Relaxed crystal structures

ZnGa2S4 (P-1), relaxed in r2SCAN:
{"group": "P-1", "cell": {"a": 6.739, "b": 6.731, "c": 6.597, "alpha": 95.04, "beta": 94.48, "gamma": 95.16}, "sites": [["Zn", "2i", 0.6253, 0.1771, 0.3233], ["Ga", "2i", 0.1863, 0.3282, 0.639], ["Ga", "2i", 0.31, 0.6275, 0.1848], ["S", "2i", 0.3203, 0.3275, 0.3264], ["S", "2i", 0.8264, 0.3838, 0.1461], ["S", "2i", 0.4004, 0.1559, 0.8199], ["S", "2i", 0.1342, 0.8254, 0.3833]]}

ZnGa2S4 (Imma), relaxed in r2SCAN:
{"group": "Imma", "cell": {"a": 7.22, "b": 7.143, "c": 10.123}, "sites": [["Zn", "4b", 0, 0, 0.5], ["Ga", "4c", 0.25, 0.25, 0.25], ["Ga", "4e", 0, 0.25, 0.8863], ["S", "8h", 0, 0.9884, 0.7468], ["S", "8i", 0.265, 0.25, 0.0108]]}

ZnGa2S4 (Imma), relaxed in r2SCAN:
{"group": "Imma", "cell": {"a": 7.11, "b": 7.214, "c": 9.909}, "sites": [["Zn", "4a", 0, 0, 0], ["Ga", "4b", 0, 0, 0.5], ["Ga", "4c", 0.25, 0.25, 0.25], ["S", "8h", 0, 0.986, 0.7353], ["S", "8i", 0.2386, 0.25, 0.0056]]}

ZnGa2S4 (R3m), relaxed in r2SCAN:
{"group": "R3m", "cell": {"a": 3.688, "c": 36.19}, "sites": [["Ga", "3a", 0, 0, 0], ["Zn", "3a", 0, 0, 0.2298], ["Ga", "3a", 0, 0, 0.7686], ["S", "3a", 0, 0, 0.3016], ["S", "3a", 0, 0, 0.1278], ["S", "3a", 0, 0, 0.7065], ["S", "3a", 0, 0, 0.8783]]}

ZnGa2S4 (I-42d), relaxed in r2SCAN:
{"group": "I-42d", "cell": {"a": 8.312, "c": 8.349}, "sites": [["Zn", "4b", 0, 0, 0.5], ["Ga", "8d", 0.1111, 0.25, 0.125], ["S", "16e", 0.252, 0.4875, 0.131]]}
